Relaxed structures from a DFT study of Si2H6 adsorbed on Ru/Si-terminated CsCl-type RuSi(110)

They can include metastable forms and reference structures, such as a clean host or a free molecule. Learned potentials proposed many of the starting structures, and made any amorphous part.

A slab (H6Ru32Si34), relaxed in rev-vdW-DF2 with the first 32 atoms held:
72
Lattice="10.1525 0 0 -3.3842 9.5719 0 0 0 22.5" pbc="T T F"
Ru 0.846 1.196 6
Si 3.384 1.196 6
Ru 5.922 1.196 6
Si 8.46 1.196 6
Si 0 3.59 6
Ru 2.538 3.59 6
Si 5.076 3.59 6
Ru 7.614 3.59 6
Ru -0.846 5.982 6
Si 1.692 5.982 6
Ru 4.23 5.982 6
Si 6.768 5.982 6
Si -1.692 8.375 6
Ru 0.846 8.375 6
Si 3.384 8.375 6
Ru 5.922 8.375 6
Si 0 0 8.072
Ru 2.538 0 8.072
Si 5.076 0 8.072
Ru 7.614 0 8.072
Ru -0.846 2.393 8.072
Si 1.692 2.393 8.072
Ru 4.23 2.393 8.072
Si 6.768 2.393 8.072
Si -1.692 4.786 8.072
Ru 0.846 4.786 8.072
Si 3.384 4.786 8.072
Ru 5.922 4.786 8.072
Ru -2.538 7.179 8.072
Si 0 7.179 8.072
Ru 2.538 7.179 8.072
Si 5.076 7.179 8.072
Ru 0.878 1.173 10.143
Ru 5.883 1.222 10.118
Ru 2.577 3.56 10.119
Ru 7.615 3.589 10.079
Ru -0.884 6.011 10.118
Ru 4.229 5.984 10.079
Ru 5.963 8.349 10.119
Ru 0.812 8.399 10.145
Si 3.388 1.202 10.169
Si 8.45 1.203 10.18
Si -0.009 3.597 10.18
Si 5.09 3.609 10.156
Si 1.701 5.975 10.18
Si 6.755 5.963 10.156
Si -1.696 8.37 10.169
Si 3.395 8.369 10.18
Ru 7.616 0 12.109
Ru 9.265 2.422 12.128
Ru 0.847 4.785 12.109
Ru 5.921 4.787 12.1
Ru 2.578 7.151 12.128
Si 10.099 0.058 12.234
Si 1.619 2.424 12.232
Si 0.072 7.147 12.232
Si 1.746 9.515 12.233
Ru 2.533 0.003 12.34
Ru 4.227 2.382 12.257
Si 6.762 2.37 12.264
Si -1.673 4.8 12.264
Si 3.365 4.771 12.263
Ru -2.53 7.186 12.256
Si 5.084 7.202 12.264
H 4.352 2.568 13.959
H 7.491 7.005 13.959
Si 3.366 1.181 14.293
Si -1.676 8.392 14.293
H 4.363 0.511 15.189
H 2.402 1.903 15.183
H -0.71 7.672 15.182
H -2.675 9.059 15.189

A slab (H6Ru32Si34), relaxed in rev-vdW-DF2 with the first 32 atoms held:
72
Lattice="10.1525 0 0 -3.3842 9.5719 0 0 0 22.5" pbc="T T F"
Ru 0.846 1.196 6
Si 3.384 1.196 6
Ru 5.922 1.196 6
Si 8.46 1.196 6
Si 0 3.59 6
Ru 2.538 3.59 6
Si 5.076 3.59 6
Ru 7.614 3.59 6
Ru -0.846 5.982 6
Si 1.692 5.982 6
Ru 4.23 5.982 6
Si 6.768 5.982 6
Si -1.692 8.375 6
Ru 0.846 8.375 6
Si 3.384 8.375 6
Ru 5.922 8.375 6
Si 0 0 8.072
Ru 2.538 0 8.072
Si 5.076 0 8.072
Ru 7.614 0 8.072
Ru -0.846 2.393 8.072
Si 1.692 2.393 8.072
Ru 4.23 2.393 8.072
Si 6.768 2.393 8.072
Si -1.692 4.786 8.072
Ru 0.846 4.786 8.072
Si 3.384 4.786 8.072
Ru 5.922 4.786 8.072
Ru -2.538 7.179 8.072
Si 0 7.179 8.072
Ru 2.538 7.179 8.072
Si 5.076 7.179 8.072
Ru 0.841 1.188 10.069
Ru 5.978 1.161 10.14
Ru 2.543 3.598 10.069
Ru 7.558 3.625 10.139
Ru -0.9 6.025 10.141
Ru 4.218 5.967 10.137
Ru 0.9 8.332 10.141
Ru 5.934 8.391 10.137
Si 3.377 1.203 10.168
Si 8.478 1.228 10.185
Si 0.007 3.583 10.167
Si 5.058 3.558 10.185
Si 1.668 5.952 10.184
Si 6.785 5.969 10.157
Si -1.668 8.405 10.184
Si 3.368 8.388 10.158
Si 5.077 7.179 11.987
Ru 2.554 0.033 12.112
Ru -0.818 2.415 12.111
Ru 4.2 2.372 12.113
Ru 0.827 4.752 12.112
Si 0.043 0.059 12.226
Si 3.34 4.727 12.227
Si 0 7.178 12.245
Si 5.047 0.023 12.306
Si 6.769 2.394 12.251
Si -1.664 4.763 12.307
Ru 5.927 4.803 12.301
Ru 2.561 7.179 12.311
Ru 7.593 7.176 12.309
Ru 4.225 9.554 12.302
Si 1.692 2.392 12.458
H 7.719 0.101 13.991
H 5.81 4.686 13.99
H 2.394 7.075 13.981
H -2.409 7.29 13.983
Si 6.102 6.464 14.158
Si 4.05 7.891 14.157
H 6.53 6.175 15.565
H 3.618 8.176 15.564
